Relaxed point defects in BiCuPtS3 (P212121)

Each is one defect in a periodic cell, named by the atoms that it adds and removes. Nearby atoms may have rearranged, and its site needn't be the most stable one. Unless it was free, the lattice is the bulk crystal's, which may come from another functional.

Pt in place of one Cu atom (Bi16Cu15Pt17S48, charge +1), loosely relaxed in r2SCAN:
96
Lattice="9.9107 -7.752 0 -9.9107 -7.752 0 0 0 -12.637" pbc="T T T"
Cu -5.059 -10.715 -11.886
Cu -0.108 -10.713 -11.884
Cu 4.864 -10.692 -11.873
Cu -0.118 -2.957 -11.861
S -6.236 -8.804 -11.56
S -1.291 -12.616 -11.512
S 3.696 -12.61 -11.55
S -1.298 -8.808 -11.543
S 3.641 -8.803 -11.545
S -1.298 -4.862 -11.515
S 3.652 -4.852 -11.514
S -1.307 -1.049 -11.5
Bi 0.469 -14.574 -10.97
Bi -4.453 -6.826 -11.028
Bi 0.474 -6.822 -10.99
Bi 5.404 -6.812 -10.979
S -3.654 -10.699 -10.079
S 1.316 -10.712 -10.089
S -3.648 -2.948 -10.06
S 1.305 -2.938 -10.069
Pt -2.499 -12.651 -9.492
Pt 2.514 -12.646 -9.522
Pt -7.378 -8.756 -9.514
Pt -2.429 -8.788 -9.479
Pt 2.511 -8.782 -9.487
Pt -2.49 -4.895 -9.476
Pt 2.462 -4.885 -9.478
Pt 7.47 -8.773 -9.44
S -6.196 -6.824 -8.933
S -1.284 -6.827 -8.903
S 3.65 -6.826 -8.892
S 8.61 -6.811 -8.864
Bi -5.395 -10.7 -7.969
Bi -0.487 -10.688 -8.048
Bi 4.524 -10.699 -7.971
Bi -0.481 -2.928 -8.003
S 1.399 -12.726 -7.498
S -8.537 -8.69 -7.493
S -3.643 -8.735 -7.452
S 1.289 -8.743 -7.47
S 6.255 -8.735 -7.406
S -3.632 -4.931 -7.419
S 1.321 -4.907 -7.424
S 6.268 -4.943 -7.433
Cu -4.832 -6.837 -7.1
Cu 0.128 -6.82 -7.1
Cu 5.056 -6.837 -7.087
Pt 0.175 -14.559 -6.781
Cu 2.516 -12.601 -5.55
Cu -2.391 -12.531 -5.542
Cu -2.358 -4.781 -5.546
Cu 2.584 -4.789 -5.539
S -1.167 -10.652 -5.227
S 3.713 -10.7 -5.193
S -6.138 -10.642 -5.222
S -6.088 -6.698 -5.22
S -1.148 -6.695 -5.229
S 3.79 -6.705 -5.213
S -1.201 -2.869 -5.193
S -1.268 -14.476 -5.058
Bi -2.94 -8.684 -4.676
Bi 1.99 -8.685 -4.674
Bi -7.914 -8.62 -4.711
Bi 6.837 -8.795 -4.576
S 1.143 -12.572 -3.71
S -3.764 -4.801 -3.739
S 1.171 -4.782 -3.739
S 6.133 -4.809 -3.73
Pt -4.932 -10.6 -3.195
Pt 0.029 -10.594 -3.178
Pt 4.96 -10.621 -3.174
Pt -4.964 -6.727 -3.161
Pt -0.015 -6.724 -3.167
Pt 4.927 -6.735 -3.153
Pt 0.005 -2.84 -3.161
Pt -0.07 -14.494 -3.081
S -6.132 -8.673 -2.612
S -1.177 -8.67 -2.599
S 3.76 -8.682 -2.599
S 8.69 -8.696 -2.544
Bi 2.94 -12.558 -1.664
Bi -1.99 -4.797 -1.67
Bi 2.927 -4.795 -1.658
Bi -2.025 -12.557 -1.638
S 1.22 -14.544 -1.1
S -3.803 -10.563 -1.122
S 1.156 -10.576 -1.116
S 6.109 -10.577 -1.115
S -3.748 -6.774 -1.143
S 1.192 -6.77 -1.136
S 6.134 -6.778 -1.116
S 1.146 -2.818 -1.102
Cu -7.511 -8.698 -0.794
Cu -2.567 -8.67 -0.787
Cu 2.369 -8.67 -0.787
Cu 7.317 -8.671 -0.721

Pt in place of one Cu atom (Bi16Cu15Pt17S48, charge +2, atomic moments summing to 0.8 μB), loosely relaxed in r2SCAN:
96
Lattice="9.9107 -7.752 0 -9.9107 -7.752 0 0 0 -12.637" pbc="T T T"
Cu -5.056 -10.687 -11.867
Cu -0.126 -10.68 -11.908
Cu 4.9 -10.641 -11.863
Cu -0.112 -2.914 -11.863
S 3.722 -12.565 -11.565
S 3.652 -8.766 -11.554
S -1.287 -12.594 -11.494
S -6.246 -8.781 -11.531
S -1.302 -8.774 -11.545
S 8.599 -8.765 -11.481
S -1.303 -4.82 -11.52
S 3.642 -4.825 -11.508
Bi 0.493 -14.548 -11.021
Bi -4.453 -6.798 -11.013
Bi 0.455 -6.782 -10.998
Bi 5.4 -6.775 -10.991
S -3.637 -10.696 -10.072
S 1.316 -10.657 -10.132
S 1.296 -2.898 -10.054
S -3.634 -2.892 -10.042
Pt 2.51 -12.591 -9.561
Pt -2.421 -8.765 -9.481
Pt -7.406 -8.703 -9.486
Pt 2.508 -8.735 -9.509
Pt -2.483 -4.851 -9.475
Pt 2.456 -4.852 -9.472
Pt -2.472 -12.628 -9.445
Pt 7.511 -8.75 -9.389
S -6.211 -6.769 -8.926
S -1.292 -6.793 -8.9
S 3.656 -6.793 -8.897
S 8.656 -6.787 -8.864
Bi -0.478 -10.6 -8.07
Bi -5.395 -10.673 -7.986
Bi 4.522 -10.663 -7.955
Bi -0.465 -2.908 -7.972
S 1.396 -12.603 -7.55
S -3.647 -8.704 -7.46
S 1.306 -8.697 -7.48
S -8.606 -8.6 -7.48
S 6.264 -8.712 -7.377
S -3.63 -4.894 -7.42
S 1.324 -4.882 -7.419
S 6.267 -4.912 -7.414
Cu -4.832 -6.796 -7.103
Cu 0.128 -6.788 -7.095
Cu 5.056 -6.809 -7.095
Pt 0.097 -14.372 -6.845
Cu 2.453 -12.706 -5.582
Cu -2.349 -12.588 -5.537
Cu -2.36 -4.809 -5.541
Cu 2.588 -4.844 -5.539
S 3.688 -10.766 -5.19
S -6.129 -10.694 -5.22
S -1.167 -10.669 -5.245
S -6.098 -6.767 -5.222
S -1.15 -6.717 -5.226
S 3.794 -6.749 -5.22
S -1.192 -2.903 -5.177
S 8.613 -6.792 -5.062
Bi -7.87 -8.732 -4.672
Bi -2.93 -8.711 -4.686
Bi 1.989 -8.726 -4.676
Bi 6.84 -8.842 -4.55
S 1.135 -12.618 -3.723
S -3.779 -4.837 -3.743
S 1.181 -4.819 -3.739
S 6.148 -4.848 -3.731
Pt 4.94 -10.663 -3.172
Pt -4.913 -10.642 -3.194
Pt 0.021 -10.633 -3.193
Pt -4.969 -6.762 -3.158
Pt 4.931 -6.777 -3.166
Pt -0.025 -6.748 -3.163
Pt -0.068 -14.539 -3.093
Pt 0.009 -2.883 -3.149
S -6.115 -8.722 -2.604
S -1.173 -8.704 -2.604
S 3.749 -8.713 -2.599
S -1.214 -0.985 -2.519
Bi 2.945 -12.573 -1.68
Bi -2.004 -4.834 -1.667
Bi 2.932 -4.839 -1.655
Bi -2.031 -12.596 -1.627
S -3.8 -10.602 -1.116
S 1.15 -10.602 -1.132
S 6.11 -10.603 -1.129
S -8.687 -6.838 -1.117
S -3.752 -6.811 -1.139
S 1.18 -6.796 -1.131
S 6.121 -6.804 -1.119
S 1.161 -2.86 -1.1
Cu -7.495 -8.744 -0.789
Cu -2.564 -8.711 -0.793
Cu 2.359 -8.696 -0.786
Cu 7.306 -8.7 -0.702

Pt in place of one Bi atom (Bi15Cu16Pt17S48, charge +1), loosely relaxed in r2SCAN:
96
Lattice="9.9107 -7.752 0 -9.9107 -7.752 0 0 0 -12.637" pbc="T T T"
Cu -5.083 -10.679 -11.856
Cu 4.826 -10.725 -11.851
Cu 0.02 -10.558 -11.861
Cu -0.025 -3.021 -11.893
Pt -0.303 -14.535 -11.551
S -1.273 -1.152 -11.597
S 3.651 -12.617 -11.465
S -1.21 -12.422 -11.549
S -6.276 -8.777 -11.508
S -1.321 -8.767 -11.524
S 3.658 -8.793 -11.508
S -1.296 -4.853 -11.496
S 3.67 -4.851 -11.513
Bi 0.495 -6.793 -10.952
Bi 5.435 -6.808 -10.973
Bi -4.5 -6.821 -10.948
S -3.656 -10.662 -10.06
S -3.651 -2.961 -10.058
S 1.345 -10.688 -10.013
S 1.332 -2.943 -10.048
Pt -2.447 -12.586 -9.556
Pt 7.492 -8.788 -9.558
Pt -2.444 -8.748 -9.463
Pt -2.485 -4.896 -9.463
Pt 2.472 -4.896 -9.476
Pt 2.523 -12.616 -9.42
Pt -7.344 -8.799 -9.43
Pt 2.531 -8.758 -9.442
S -1.152 -14.562 -9.311
S -6.239 -6.826 -8.862
S -1.271 -6.816 -8.87
S 3.688 -6.809 -8.882
Bi -5.409 -10.676 -7.976
Bi 4.498 -10.705 -7.976
Bi -0.431 -2.939 -7.977
Bi -0.423 -10.701 -7.946
S -3.558 -12.676 -7.483
S 6.322 -8.691 -7.509
S 1.324 -12.671 -7.401
S -8.603 -8.729 -7.443
S -3.641 -8.722 -7.43
S 1.319 -8.713 -7.418
S -3.641 -4.935 -7.42
S 1.332 -4.922 -7.418
Cu 0.117 -14.573 -7.265
Cu 0.121 -6.816 -7.061
Cu 5.116 -6.795 -7.087
Cu -4.848 -6.833 -7.039
Cu -2.353 -12.611 -5.549
Cu 2.56 -12.557 -5.503
Cu -2.392 -4.828 -5.535
Cu 2.602 -4.804 -5.536
S -1.114 -14.506 -5.274
S -1.187 -10.689 -5.166
S 3.767 -10.67 -5.18
S -6.155 -10.637 -5.18
S -6.128 -6.707 -5.186
S -1.152 -6.711 -5.195
S 3.835 -6.705 -5.217
S -1.192 -2.937 -5.205
Bi -7.921 -8.688 -4.663
Bi -2.929 -8.697 -4.653
Bi 2.039 -8.687 -4.663
Bi 6.986 -8.684 -4.741
S 1.17 -12.614 -3.678
S -3.791 -4.832 -3.721
S 1.191 -4.822 -3.734
S 6.116 -4.796 -3.743
Pt 0.036 -10.63 -3.152
Pt 0.023 -2.875 -3.183
Pt -0.07 -14.523 -3.109
Pt -4.958 -10.595 -3.147
Pt 4.957 -10.642 -3.148
Pt -5.001 -6.75 -3.128
Pt -0.016 -6.743 -3.137
Pt 4.941 -6.741 -3.141
S -1.168 -8.696 -2.574
S 3.789 -8.691 -2.576
S -1.227 -0.978 -2.612
S -6.192 -8.665 -2.543
Bi -2.035 -12.521 -1.661
Bi -2.021 -4.827 -1.661
Bi 2.97 -4.813 -1.666
Bi 2.899 -12.611 -1.565
S -3.82 -10.565 -1.095
S 1.199 -10.568 -1.116
S 6.077 -10.618 -1.093
S -3.771 -6.786 -1.109
S 1.193 -6.77 -1.104
S 6.178 -6.806 -1.118
S 1.169 -2.821 -1.131
S 0.949 -14.564 -0.953
Cu 7.316 -8.754 -0.764
Cu -2.579 -8.678 -0.773
Cu 2.402 -8.654 -0.757
Cu -7.605 -8.613 -0.705

Pt in place of one Bi atom (Bi15Cu16Pt17S48, charge -1), loosely relaxed in r2SCAN:
96
Lattice="9.9107 -7.752 0 -9.9107 -7.752 0 0 0 -12.637" pbc="T T T"
Cu -5.109 -10.68 -11.853
Cu 4.818 -10.743 -11.857
Cu 0.024 -10.53 -11.863
Cu 0.013 -3.095 -11.887
Pt -0.433 -14.55 -11.564
S -1.226 -1.24 -11.577
S 3.637 -12.628 -11.461
S -1.213 -12.371 -11.535
S -6.299 -8.778 -11.522
S 3.677 -8.804 -11.505
S -1.314 -8.744 -11.519
S -1.288 -4.907 -11.489
S 3.686 -4.872 -11.505
Bi 5.481 -6.825 -10.952
Bi -4.514 -6.84 -10.945
Bi 0.482 -6.823 -10.947
S -3.677 -10.658 -10.058
S -3.661 -3.004 -10.06
S 1.339 -10.689 -10.021
S 1.339 -2.979 -10.048
Pt -2.493 -12.6 -9.558
Pt 7.476 -8.83 -9.558
Pt -2.453 -8.754 -9.453
Pt -2.49 -4.931 -9.454
Pt 2.494 -4.912 -9.461
Pt 2.509 -12.624 -9.418
Pt -7.361 -8.817 -9.438
Pt 2.544 -8.774 -9.438
S 8.708 -6.829 -9.33
S -6.263 -6.841 -8.864
S 3.708 -6.831 -8.875
S -1.263 -6.836 -8.843
Bi -5.427 -10.703 -7.973
Bi -0.448 -10.719 -7.969
Bi 4.485 -10.727 -7.977
Bi -0.459 -2.953 -8.005
S -3.593 -12.684 -7.464
S -8.626 -8.75 -7.452
S 6.301 -8.732 -7.496
S 1.306 -12.678 -7.396
S -3.661 -8.737 -7.42
S 1.314 -8.735 -7.416
S -3.654 -4.95 -7.407
S 1.329 -4.935 -7.411
Cu 0.109 -14.587 -7.299
Cu -4.858 -6.845 -7.056
Cu 5.127 -6.833 -7.084
Cu 0.133 -6.832 -7.03
Cu -2.362 -12.576 -5.539
Cu 2.552 -12.543 -5.49
Cu -2.393 -4.795 -5.526
Cu 2.596 -4.792 -5.531
S -1.144 -14.494 -5.306
S -1.196 -10.659 -5.172
S 3.76 -10.658 -5.173
S -6.171 -10.623 -5.173
S -6.138 -6.694 -5.193
S -1.165 -6.691 -5.184
S 3.833 -6.689 -5.222
S -1.196 -2.909 -5.213
Bi -7.939 -8.663 -4.663
Bi -2.946 -8.68 -4.653
Bi 2.038 -8.671 -4.656
Bi 6.956 -8.667 -4.739
S 1.143 -12.593 -3.684
S -3.785 -12.52 -3.733
S -3.792 -4.812 -3.71
S 1.189 -4.811 -3.728
Pt 0.029 -10.6 -3.153
Pt 0.019 -2.861 -3.182
Pt -0.085 -14.518 -3.142
Pt -4.965 -10.577 -3.144
Pt 4.971 -10.615 -3.146
Pt -5.007 -6.732 -3.129
Pt -0.018 -6.731 -3.129
Pt 4.946 -6.709 -3.145
S -1.179 -8.676 -2.567
S 3.803 -8.665 -2.58
S 8.67 -8.717 -2.613
S -6.205 -8.646 -2.545
Bi 2.968 -4.791 -1.654
Bi -2.031 -12.5 -1.588
Bi -2.031 -4.795 -1.634
Bi 2.803 -12.645 -1.522
S 6.094 -10.575 -1.085
S -3.828 -10.546 -1.086
S 1.21 -10.524 -1.117
S -3.782 -6.765 -1.105
S 1.204 -6.758 -1.1
S 6.172 -6.768 -1.113
S 1.176 -2.821 -1.128
S 0.898 -14.568 -0.961
Cu -2.588 -8.658 -0.774
Cu 2.437 -8.621 -0.758
Cu 7.345 -8.679 -0.737
Cu -7.622 -8.601 -0.732
